Relaxed surfaces of Sc5SbTe5 (C2/m)

Miller indices refer to the conventional cell with roughly a = 13.1 Å, b = 5.9 Å, c = 8.3 Å, beta = 108.4°. A slab's termination, or an adsorbate's site, needn't be the most stable one. Unless it was free, the lattice is the bulk crystal's, which may come from another functional.

A (010) slab with H added as an adsorbate (1 H, 3 Sb, 15 Sc and 15 Te atoms), relaxed in RPBE with the first 22 atoms held:
34
Lattice="8.3646 0 0 4.1616 12.5623 0 0 0 20.8532" pbc="T T F"
Te 6.263 6.281 5.664
Sb 2.081 6.281 6.031
Te 2.046 2.154 6.103
Te 6.308 2.154 6.096
Te 6.218 10.408 6.096
Te 10.48 10.408 6.103
Sc 0 0 6.403
Sc 4.143 4.222 6.374
Sc 8.371 4.252 6.362
Sc 4.155 8.31 6.362
Sc 8.383 8.34 6.374
Sb 0 0 9.177
Te 4.182 0 9.177
Sc 6.244 2.022 9.177
Sc 2.104 2.07 9.177
Te 4.233 4.233 9.177
Te 8.311 4.226 9.177
Sc 2.081 6.281 9.177
Te 4.215 8.336 9.177
Te 8.294 8.329 9.177
Sc 6.282 10.541 9.177
Sc 10.422 10.492 9.177
H 4.674 6.294 11.185
Sc 0.054 0.052 11.953
Sc 8.417 4.223 12.035
Sc 4.403 4.602 11.992
Sc 4.395 8.003 12.008
Sc 8.462 8.409 12.016
Te 2.112 2.198 12.206
Te 6.319 2.187 12.234
Te 10.657 10.315 12.216
Te 6.245 10.373 12.22
Sb 10.418 6.286 12.335
Te 6.566 6.304 13.282

A (010) slab with H added as an adsorbate (1 H, 3 Sb, 15 Sc and 15 Te atoms), relaxed in RPBE with the first 22 atoms held:
34
Lattice="8.3646 0 0 4.1616 12.5623 0 0 0 20.8532" pbc="T T F"
Te 6.263 6.281 5.664
Sb 2.081 6.281 6.031
Te 2.046 2.154 6.103
Te 6.308 2.154 6.096
Te 6.218 10.408 6.096
Te 10.48 10.408 6.103
Sc 0 0 6.403
Sc 4.143 4.222 6.374
Sc 8.371 4.252 6.362
Sc 4.155 8.31 6.362
Sc 8.383 8.34 6.374
Sb 0 0 9.177
Te 4.182 0 9.177
Sc 6.244 2.022 9.177
Sc 2.104 2.07 9.177
Te 4.233 4.233 9.177
Te 8.311 4.226 9.177
Sc 2.081 6.281 9.177
Te 4.215 8.336 9.177
Te 8.294 8.329 9.177
Sc 6.282 10.541 9.177
Sc 10.422 10.492 9.177
Sc 4.148 4.239 11.982
Sc 8.371 4.252 11.999
Sc 4.155 8.311 11.999
Sc 8.378 8.323 11.982
Sc 0 0 12.177
Te 2.069 2.189 12.211
Te 6.285 2.195 12.217
Te 6.241 10.368 12.217
Te 10.457 10.373 12.211
Sb 2.081 6.281 12.324
Te 6.263 6.281 12.685
H 0 0 13.999

A (010) slab (3 Sb, 15 Sc and 15 Te atoms), relaxed in RPBE with the first 22 atoms held:
33
Lattice="8.3646 0 0 4.1616 12.5623 0 0 0 20.8532" pbc="T T F"
Te 6.263 6.281 5.664
Sb 2.081 6.281 6.031
Te 2.046 2.154 6.103
Te 6.308 2.154 6.096
Te 6.218 10.408 6.096
Te 10.48 10.408 6.103
Sc 0 0 6.403
Sc 4.143 4.222 6.374
Sc 8.371 4.252 6.362
Sc 4.155 8.31 6.362
Sc 8.383 8.34 6.374
Sb 0 0 9.177
Te 4.182 0 9.177
Sc 6.244 2.022 9.177
Sc 2.104 2.07 9.177
Te 4.233 4.233 9.177
Te 8.311 4.226 9.177
Sc 2.081 6.281 9.177
Te 4.215 8.336 9.177
Te 8.294 8.329 9.177
Sc 6.282 10.541 9.177
Sc 10.422 10.492 9.177
Sc 0 -0.001 11.952
Sc 4.147 4.228 11.981
Sc 8.371 4.254 11.993
Sc 4.158 8.306 11.993
Sc 8.385 8.336 11.982
Te 2.046 2.155 12.243
Te 10.481 10.407 12.243
Te 6.308 2.155 12.257
Sb 2.082 6.28 12.325
Te 6.218 10.407 12.257
Te 6.265 6.282 12.698

A (010) slab with N added as an adsorbate (1 N, 3 Sb, 15 Sc and 15 Te atoms), relaxed in RPBE with the first 22 atoms held:
34
Lattice="8.3646 0 0 4.1616 12.5623 0 0 0 20.8532" pbc="T T F"
Te 6.263 6.281 5.664
Sb 2.081 6.281 6.031
Te 2.046 2.154 6.103
Te 6.308 2.154 6.096
Te 6.218 10.408 6.096
Te 10.48 10.408 6.103
Sc 0 0 6.403
Sc 4.143 4.222 6.374
Sc 8.371 4.252 6.362
Sc 4.155 8.31 6.362
Sc 8.383 8.34 6.374
Sb 0 0 9.177
Te 4.182 0 9.177
Sc 6.244 2.022 9.177
Sc 2.104 2.07 9.177
Te 4.233 4.233 9.177
Te 8.311 4.226 9.177
Sc 2.081 6.281 9.177
Te 4.215 8.336 9.177
Te 8.294 8.329 9.177
Sc 6.282 10.541 9.177
Sc 10.422 10.492 9.177
Sc 4.332 12.5 11.947
Sc 4.404 4.095 11.982
Sc 8.193 4.123 12
Te 10.393 10.739 12.099
Te 2.068 2.164 12.224
Sb 2.122 5.859 12.246
Sc 8.713 8.279 12.167
Sc 3.784 8.354 12.15
Te 6.174 10.281 12.242
Te 6.311 1.974 12.271
Te 6.287 6.243 12.708
N 10.432 7.84 13.056

A (010) slab with N added as an adsorbate (1 N, 3 Sb, 15 Sc and 15 Te atoms), relaxed in RPBE with the first 22 atoms held:
34
Lattice="8.3646 0 0 4.1616 12.5623 0 0 0 20.8532" pbc="T T F"
Te 6.263 6.281 5.664
Sb 2.081 6.281 6.031
Te 2.046 2.154 6.103
Te 6.308 2.154 6.096
Te 6.218 10.408 6.096
Te 10.48 10.408 6.103
Sc 0 0 6.403
Sc 4.143 4.222 6.374
Sc 8.371 4.252 6.362
Sc 4.155 8.31 6.362
Sc 8.383 8.34 6.374
Sb 0 0 9.177
Te 4.182 0 9.177
Sc 6.244 2.022 9.177
Sc 2.104 2.07 9.177
Te 4.233 4.233 9.177
Te 8.311 4.226 9.177
Sc 2.081 6.281 9.177
Te 4.215 8.336 9.177
Te 8.294 8.329 9.177
Sc 6.282 10.541 9.177
Sc 10.422 10.492 9.177
Sc 0.04 0.072 11.952
Sc 8.5 4.018 11.967
Sc 8.497 8.614 11.952
Sc 4.222 4.572 12.09
Sc 4.244 8.022 12.097
Te 2.194 2.073 12.25
Sb 10.254 6.304 12.212
Te 6.168 10.349 12.248
Te 6.281 2.197 12.255
Te 10.613 10.458 12.255
N 5.015 6.278 12.704
Te 7.108 6.318 13.186

A (010) slab with N added as an adsorbate (1 N, 3 Sb, 15 Sc and 15 Te atoms), relaxed in RPBE with the first 22 atoms held:
34
Lattice="8.3646 0 0 4.1616 12.5623 0 0 0 20.8532" pbc="T T F"
Te 6.263 6.281 5.664
Sb 2.081 6.281 6.031
Te 2.046 2.154 6.103
Te 6.308 2.154 6.096
Te 6.218 10.408 6.096
Te 10.48 10.408 6.103
Sc 0 0 6.403
Sc 4.143 4.222 6.374
Sc 8.371 4.252 6.362
Sc 4.155 8.31 6.362
Sc 8.383 8.34 6.374
Sb 0 0 9.177
Te 4.182 0 9.177
Sc 6.244 2.022 9.177
Sc 2.104 2.07 9.177
Te 4.233 4.233 9.177
Te 8.311 4.226 9.177
Sc 2.081 6.281 9.177
Te 4.215 8.336 9.177
Te 8.294 8.329 9.177
Sc 6.282 10.541 9.177
Sc 10.422 10.492 9.177
N 2.07 2.105 11.169
Sc 4.227 8.362 12.02
Sc 8.44 8.414 12.022
Sc 0.777 0.946 12.076
Te 6.283 2.248 12.13
Sc 3.224 3.335 12.149
Sb 2.177 6.234 12.165
Te 10.529 10.366 12.184
Te 6.225 10.549 12.187
Sc 8.214 4.472 12.263
Te 6.412 6.577 12.983
Te 1.331 2.806 14.266

A (010) slab with SbSc3Te5 beyond the crystal's formula (8 Sb, 38 Sc and 40 Te atoms), relaxed in r2SCAN+rVV10:
86
Lattice="13.0115 0 0 -5.1726 15.6111 0 0 0 23.6788" pbc="T T F"
Te 5.179 3.89 7.029
Te 2.659 11.721 7.029
Sb 6.506 0 7.283
Te 10.369 1.248 7.308
Te 1.362 2.58 7.301
Te 8.977 5.144 7.316
Te 0.148 6.555 7.314
Te 7.691 9.056 7.314
Te -1.138 10.467 7.316
Te 6.477 13.031 7.301
Te -2.53 14.363 7.308
Sb 3.919 7.806 7.427
Sc 0 0 7.693
Sc 3.961 1.308 7.679
Sc 7.761 2.59 7.67
Sc 2.632 5.232 7.687
Sc 6.483 6.487 7.668
Sc 1.356 9.124 7.668
Sc 5.207 10.38 7.687
Sc 0.078 13.021 7.67
Sc 3.878 14.303 7.679
Sc 1.244 2.579 10.247
Sc 9.187 5.227 10.174
Sc -0.044 6.49 10.179
Sc 7.883 9.121 10.179
Sc -1.348 10.384 10.174
Sc 6.595 13.032 10.247
Sc 6.506 0 10.315
Sc 10.442 1.312 10.252
Te 11.716 3.897 10.251
Sb -2.586 7.806 10.264
Te -3.877 11.714 10.251
Sc -2.603 14.299 10.252
Sc 3.919 7.806 10.428
Sb 0 0 10.472
Te 3.913 1.348 10.478
Te 7.775 2.633 10.462
Te 2.636 5.176 10.495
Te 6.517 6.476 10.495
Te 1.322 9.135 10.495
Te 5.203 10.435 10.495
Te 0.064 12.978 10.462
Te 3.926 14.264 10.478
Sb 6.506 0 13.207
Te 10.419 1.348 13.201
Te 1.269 2.633 13.217
Te 9.142 5.176 13.184
Te 0.011 6.476 13.184
Te 7.828 9.135 13.184
Te -1.303 10.435 13.184
Te 6.569 12.978 13.217
Te -2.58 14.264 13.201
Sc -2.586 7.806 13.251
Sc 0 0 13.364
Sc 3.936 1.312 13.427
Sc 7.75 2.579 13.432
Te 5.21 3.897 13.428
Sb 3.919 7.806 13.415
Te 2.629 11.714 13.428
Sc 0.089 13.032 13.432
Sc 3.902 14.299 13.427
Sc 2.681 5.227 13.504
Sc 6.462 6.49 13.499
Sc 1.377 9.121 13.499
Sc 5.158 10.384 13.504
Sc 6.506 0 15.986
Sc 10.466 1.308 16
Sc 1.255 2.59 16.009
Sc 9.138 5.232 15.992
Sc -0.023 6.487 16.011
Sc 7.862 9.124 16.011
Sc -1.299 10.38 15.992
Sc 6.584 13.021 16.009
Sc -2.628 14.303 16
Sb -2.586 7.806 16.251
Sb 0 0 16.396
Te 3.863 1.248 16.37
Te 7.868 2.58 16.378
Te 2.471 5.144 16.363
Te 6.654 6.555 16.365
Te 1.185 9.056 16.365
Te 5.368 10.467 16.363
Te -0.029 13.031 16.378
Te 3.976 14.363 16.37
Te 11.685 3.89 16.65
Te -3.846 11.721 16.65

A (010) slab with SbSc3Te5 beyond the crystal's formula (4 Sb, 18 Sc and 20 Te atoms), relaxed in r2SCAN+rVV10:
42
Lattice="8.2229 0 0 4.0925 12.3511 0 0 0 23.6788" pbc="T T F"
Te 6.158 6.176 6.939
Te 2.043 2.218 7.313
Te 6.163 2.19 7.348
Te 10.272 10.133 7.313
Te 6.152 10.161 7.348
Sb 2.046 6.176 7.441
Sc 4.114 4.158 7.656
Sc 8.203 4.164 7.659
Sc 4.112 8.187 7.659
Sc 8.202 8.193 7.656
Sc 2.047 2.007 10.165
Sc 6.171 1.98 10.175
Sc 10.268 10.344 10.165
Sc 6.144 10.371 10.175
Sb 0 0 10.292
Te 4.111 0 10.255
Sc 2.046 6.176 10.417
Te 4.137 4.131 10.487
Te 8.189 4.128 10.496
Te 4.127 8.224 10.496
Te 8.179 8.221 10.487
Te 2.08 2.048 13.183
Te 6.132 2.045 13.192
Te 6.183 10.306 13.192
Te 10.235 10.303 13.183
Sc 0 0 13.262
Sb 2.046 6.176 13.386
Te 6.158 6.176 13.424
Sc 4.098 4.195 13.504
Sc 8.222 4.169 13.514
Sc 4.094 8.182 13.514
Sc 8.217 8.156 13.504
Sc 2.066 2.012 16.02
Sc 6.155 2.017 16.023
Sc 6.16 10.334 16.023
Sc 10.249 10.34 16.02
Sb 0 0 16.237
Te 4.106 3.985 16.33
Te 8.209 8.366 16.33
Te 8.226 3.958 16.365
Te 4.09 8.394 16.365
Te 4.111 0 16.739

A (010) slab with SbSc3Te5 beyond the crystal's formula (8 Sb, 38 Sc and 40 Te atoms), relaxed in r2SCAN+rVV10:
86
Lattice="13.0115 0 0 -5.1726 15.6111 0 0 0 23.6788" pbc="T T F"
Te 5.143 3.797 7.01
Te 2.644 11.706 7.055
Te 10.351 1.242 7.31
Te 1.327 2.582 7.31
Te 9.086 5.189 7.35
Te 0.055 6.565 7.313
Te -1.209 10.38 7.326
Te 6.467 13.028 7.317
Te -2.547 14.33 7.3
Sb 1.339 15.609 7.304
Sb 3.943 7.793 7.36
Te 7.83 9.141 7.411
Sc 3.942 1.313 7.643
Sc 7.734 2.682 7.626
Sc 2.71 5.235 7.622
Sc 10.307 7.767 7.646
Sc 13.003 0 7.685
Sc 1.405 9.109 7.67
Sc 5.261 10.306 7.651
Sc 0.061 13.027 7.658
Sc 3.875 14.294 7.684
Sc 10.445 1.325 10.242
Sc 9.111 5.221 10.199
Sc -0.012 6.456 10.234
Sc 1.24 2.593 10.253
Te 11.709 3.9 10.308
Sc 3.983 7.774 10.279
Sc 7.812 9.072 10.307
Sc -1.338 10.417 10.265
Te -3.874 11.71 10.331
Sc 6.604 13.014 10.269
Sc -2.611 14.27 10.252
Sc 1.325 15.609 10.306
Te 7.769 2.624 10.433
Te 2.652 5.165 10.432
Te 6.515 6.463 10.421
Sb -2.578 7.801 10.45
Te 3.894 1.319 10.464
Te 1.323 9.117 10.483
Te 5.18 10.445 10.456
Te 0.071 12.973 10.45
Te 3.934 14.276 10.482
Sb 7.837 15.609 10.469
Sb 6.507 0.002 13.21
Te 10.411 1.335 13.197
Te 1.262 2.638 13.229
Te 9.164 5.166 13.223
Te 0.011 6.495 13.195
Sb 3.911 7.81 13.229
Te -1.319 10.446 13.247
Te 6.576 12.987 13.246
Te -2.561 14.292 13.215
Te 5.207 3.901 13.348
Te 7.83 9.148 13.257
Sc 0.008 0.002 13.372
Sc 3.944 1.341 13.427
Sc 7.741 2.597 13.41
Sc 2.671 5.194 13.414
Sc 6.533 6.539 13.372
Sc 10.362 7.837 13.4
Sc 1.345 9.155 13.445
Te 2.636 11.711 13.37
Sc 0.093 13.018 13.425
Sc 3.899 14.286 13.436
Sc 5.233 10.39 13.48
Sc 6.514 0 15.994
Sc 10.47 1.317 15.994
Sc 1.272 2.584 16.02
Sc 9.084 5.305 16.028
Sc -0.072 6.502 16.008
Sc 4.038 7.844 16.033
Sc -2.609 14.298 16.035
Sc -1.377 10.376 16.057
Sc 6.61 12.929 16.053
Te 6.515 6.47 16.268
Sb 10.401 7.818 16.319
Te 5.259 10.422 16.329
Sb 13.006 0.002 16.375
Te 3.88 1.281 16.378
Te 7.877 2.583 16.362
Te 2.542 5.232 16.353
Te 1.278 9.046 16.366
Te 0.006 13.029 16.369
Te 3.993 14.369 16.368
Te 11.701 3.905 16.623
Te -3.81 11.814 16.669

A (010) slab with Te2 beyond the crystal's formula (8 Sb, 40 Sc and 42 Te atoms), relaxed in r2SCAN+rVV10:
90
Lattice="13.0115 0 0 -5.1726 15.6111 0 0 0 29.5313" pbc="T T F"
Te 6.163 15.022 8.01
Te 11.709 3.863 9.969
Te 9.124 11.724 9.957
Sc 10.455 1.085 10.222
Te 3.888 1.266 10.241
Te 2.572 5.258 10.218
Te 6.564 6.557 10.232
Sb 10.412 7.788 10.213
Te 1.258 9.041 10.235
Te 5.291 10.407 10.209
Sc 6.479 13.183 10.243
Sb 0.216 0.071 10.318
Te 7.887 2.539 10.251
Te 0.007 12.981 10.26
Te 3.744 14.197 10.501
Sc 1.316 2.658 10.607
Sc 9.15 5.2 10.594
Sc -0.066 6.463 10.601
Sc 3.931 7.837 10.62
Sc 7.883 9.13 10.6
Sc -1.338 10.368 10.596
Sc -2.553 14.264 10.634
Sc 6.46 0.004 10.661
Sc 3.937 1.346 13.19
Te 10.408 1.323 13.221
Sc 7.759 2.586 13.235
Te 5.223 3.91 13.208
Sc 2.675 5.221 13.186
Sc 6.489 6.494 13.18
Sc 10.411 7.786 13.234
Sc 1.35 9.123 13.181
Sc 5.165 10.409 13.18
Sc 0.063 12.992 13.213
Te 6.552 12.986 13.241
Sc 7.826 15.602 13.202
Te 2.612 11.69 13.294
Sc 3.897 14.288 13.339
Te 1.261 2.648 13.379
Te 9.153 5.155 13.384
Te 0.01 6.469 13.398
Sb 3.924 7.813 13.394
Te 7.829 9.155 13.398
Te -1.334 10.421 13.381
Te -2.57 14.277 13.421
Sb 1.309 15.605 13.439
Sb 0.024 0.006 16.092
Te 3.903 1.334 16.11
Te 6.516 6.456 16.133
Sb 10.421 7.798 16.138
Te 1.323 9.142 16.133
Te 5.191 10.456 16.148
Sc 10.448 1.323 16.193
Te -1.279 3.921 16.237
Te 2.668 5.19 16.15
Te 0.072 12.963 16.152
Sc 6.518 0.009 16.329
Sc 1.271 2.619 16.319
Te 7.792 2.625 16.291
Sc 3.934 7.825 16.297
Sc -1.342 10.39 16.345
Te 9.122 11.701 16.323
Sc 6.586 13.025 16.296
Sc -2.603 14.265 16.341
Te 3.937 14.288 16.31
Sc 9.18 5.202 16.351
Sc -0.017 6.488 16.351
Sc 7.856 9.117 16.351
Sc 3.887 1.347 18.898
Sc 2.671 5.243 18.936
Sc 6.461 6.481 18.931
Sc 10.414 7.774 18.911
Sc 1.399 9.148 18.93
Sc 5.195 10.411 18.938
Sc 0.017 12.953 18.924
Sc -5.127 15.607 18.87
Te 10.6 1.414 19.031
Sb 1.117 15.54 19.214
Sc 7.865 2.428 19.288
Te 1.326 2.63 19.271
Te 9.054 5.204 19.323
Te 0.075 6.57 19.296
Sb 3.933 7.823 19.318
Te 7.78 9.054 19.3
Te -1.239 10.353 19.313
Te 6.457 13.072 19.28
Te -2.555 14.345 19.29
Sc 3.89 14.526 19.31
Te 5.22 3.887 19.574
Te 2.635 11.748 19.563
Te 8.181 0.589 21.522

A (010) slab with SbSc3Te7 beyond the crystal's formula (8 Sb, 38 Sc and 42 Te atoms), relaxed in r2SCAN+rVV10:
88
Lattice="13.0115 0 0 -5.1726 15.6111 0 0 0 29.5313" pbc="T T F"
Te 8.957 7.272 8.108
Te -1.255 3.938 9.919
Te 9.112 11.658 9.939
Te 3.755 1.249 10.242
Te 7.962 2.679 10.218
Te 1.309 9.068 10.241
Te -0.065 13.047 10.245
Te 4.092 14.358 10.235
Te 2.637 5.172 10.267
Sc 9.112 5.308 10.341
Sb -2.34 7.886 10.299
Sc 7.87 8.929 10.309
Te 5.305 10.345 10.256
Sb 7.832 15.598 10.354
Te 6.368 6.415 10.467
Sc 10.455 1.336 10.579
Sc 1.263 2.565 10.604
Sc 0.093 6.437 10.636
Sc -1.261 10.525 10.601
Sc 6.573 13.012 10.604
Sc -2.618 14.278 10.582
Sc 3.883 7.807 10.664
Sc 3.959 1.311 13.103
Sc 7.738 2.59 13.073
Sc 0.096 13.038 13.116
Sc 3.878 14.297 13.099
Sb 6.511 0.007 13.198
Sc 2.655 5.21 13.219
Sc 10.401 7.79 13.214
Sc 1.331 9.127 13.185
Sc 5.163 10.381 13.222
Te 2.629 11.704 13.193
Te 5.203 3.889 13.277
Te 9.136 5.179 13.288
Sc 6.48 6.485 13.313
Te 7.823 9.137 13.251
Te 10.408 1.332 13.413
Te 1.274 2.615 13.414
Te 0.001 6.45 13.422
Sb 3.899 7.804 13.438
Te -1.331 10.449 13.376
Te 6.547 12.974 13.421
Te -2.575 14.287 13.414
Sc 7.833 15.604 13.35
Te 3.908 1.324 16.117
Te 7.797 2.637 16.11
Sb -2.566 7.807 16.093
Te 1.332 9.161 16.109
Te 0.06 12.996 16.117
Te 3.937 14.279 16.118
Sc 6.512 0.007 16.181
Te 2.664 5.162 16.155
Sc 7.864 9.126 16.218
Te 5.208 10.432 16.243
Te 11.715 3.907 16.338
Sc 9.181 5.23 16.309
Sc 0.002 6.485 16.347
Te 6.522 6.474 16.28
Sc 3.943 7.821 16.317
Sc -1.322 10.401 16.312
Te -3.87 11.722 16.254
Sb 7.834 15.604 16.333
Sc 10.467 1.314 16.432
Sc 1.237 2.573 16.415
Sc -2.625 14.3 16.428
Sc 6.607 13.021 16.459
Sc 3.951 1.333 18.949
Sc 7.771 2.599 18.927
Sc 2.594 5.086 18.93
Sc -2.55 7.804 18.868
Sc 1.24 9.174 18.896
Sc 0.07 13.046 18.927
Sc 3.889 14.275 18.952
Te 7.976 9.196 19.064
Sb 6.512 0.013 19.178
Sc 6.475 6.682 19.222
Sb 3.673 7.725 19.232
Sc 5.233 10.303 19.19
Te 10.253 1.253 19.296
Te 1.398 2.564 19.286
Te 9.04 5.266 19.275
Te 0.024 6.543 19.29
Te -1.304 10.44 19.264
Te 6.382 12.932 19.313
Te -2.422 14.362 19.29
Te 5.232 3.953 19.592
Te 2.588 11.673 19.613
Te 5.387 8.339 21.423

A (001) slab (4 Sb, 20 Sc and 20 Te atoms), relaxed in r2SCAN+rVV10:
44
Lattice="7.1336 0 0 -2.332 10.6749 0 0 0 30.5111" pbc="T T F"
Te 2.298 2.16 7.389
Te 5.913 0.445 8.619
Te 1.192 5.963 8.629
Sc 0.202 3.107 8.849
Sc 2.27 8.599 9.11
Sc 3.521 1.65 9.817
Te 4.838 4.309 9.929
Te -0.084 9.619 10.05
Sc -0.985 6.866 10.334
Sc 7.031 0.028 11.333
Sc 2.414 5.356 11.289
Sb 1.252 2.649 11.387
Sb 3.688 7.969 11.388
Te 4.681 1.107 12.595
Sc 6.004 3.709 12.655
Sc 1.303 9.044 12.676
Te 0.133 6.355 12.874
Te 3.581 4.804 13.923
Te -1.157 10.15 13.94
Sc 2.336 2.155 14.014
Sc 4.775 7.483 13.988
Te -0.03 3.136 15.249
Te 2.473 8.6 15.262
Sc 4.801 4.253 16.523
Sc 0.107 9.581 16.497
Te 3.6 1.586 16.571
Te -1.138 6.932 16.588
Te 2.31 5.381 17.637
Sc 1.14 2.692 17.835
Sc 3.573 8.027 17.856
Te -2.238 10.629 17.916
Sb 5.889 3.767 19.123
Sb 1.191 9.087 19.124
Sc 4.877 1.033 19.178
Sc 0.029 6.38 19.222
Sc 3.428 4.87 20.177
Te 2.527 2.117 20.462
Te 4.738 7.427 20.582
Sc -1.078 10.085 20.695
Sc 0.173 3.137 21.401
Sc 2.241 8.628 21.663
Te 5.995 0.616 21.892
Te 1.251 5.772 21.882
Te 0.145 9.575 23.122

A (110) slab (4 Sb, 20 Sc and 20 Te atoms), relaxed in r2SCAN+rVV10:
44
Lattice="8.2229 0 0 4.0925 13.6676 0 0 0 25.4776" pbc="T T F"
Sc 4.106 13.201 8.002
Te 6.246 11.563 8.198
Te 10.183 11.568 8.213
Te 8.236 4.747 8.266
Te 4.103 4.828 8.27
Sc 6.123 3.225 9.447
Sc 2.108 3.21 9.461
Sc 8.227 9.928 9.539
Sc 4.094 9.976 9.497
Te 4.126 1.141 9.81
Te 6.157 7.991 9.824
Sb 10.28 8.036 9.972
Sb 8.221 1.292 10.111
Sc 4.096 6.236 10.784
Sc 8.232 6.209 10.77
Sc 6.147 13.029 10.847
Sc 10.287 12.993 10.869
Te 2.079 4.414 11.995
Te 6.135 4.409 11.98
Te 4.167 11.195 12.011
Te 8.16 11.213 11.993
Sc 10.271 9.338 12.705
Sc 8.221 2.508 12.773
Te 2.109 0.633 13.485
Te 6.102 0.651 13.466
Te 4.134 7.437 13.498
Te 8.19 7.432 13.483
Sc 4.074 12.52 14.608
Sc 8.215 12.485 14.631
Sc 2.037 5.637 14.708
Sc 6.173 5.61 14.693
Sb 10.271 10.554 15.366
Sb 8.212 3.81 15.505
Te 4.112 3.855 15.654
Te 6.143 10.705 15.668
Sc 2.042 1.918 15.938
Sc 6.175 1.87 15.98
Sc 4.146 8.621 16.031
Sc 8.161 8.636 16.016
Te 6.166 7.018 17.207
Te 10.256 7.099 17.212
Te 0.086 0.278 17.265
Te 4.023 0.283 17.28
Sc 10.256 12.312 17.476

A (001) slab (2 Sb, 10 Sc and 10 Te atoms), relaxed in r2SCAN+rVV10 with the first 7 atoms held:
22
Lattice="5.8525 0 0 -2.9263 6.5057 0 0 0 29.2338" pbc="T T F"
Sc 0 3.943 12.671
Te 2.926 3.899 12.675
Sc 2.926 1.256 13.94
Te 0 1.282 13.978
Te 0 5.213 15.256
Te 2.926 2.637 16.533
Sc 0 2.664 16.571
Te 2.926 1.264 7.412
Te 2.926 5.22 8.687
Sc 0 5.432 8.788
Sc 2.926 2.572 9.838
Te 0 2.659 10.033
Sc 2.926 6.493 11.31
Sb 2.926 0.038 11.365
Te 2.926 6.445 17.639
Sc 0 6.463 17.879
Sb 0 3.844 19.152
Sc 2.926 3.984 19.161
Sc 0 1.14 20.2
Te 2.926 1.456 20.528
Sc 0 5.382 21.421
Te 2.926 5.285 21.925
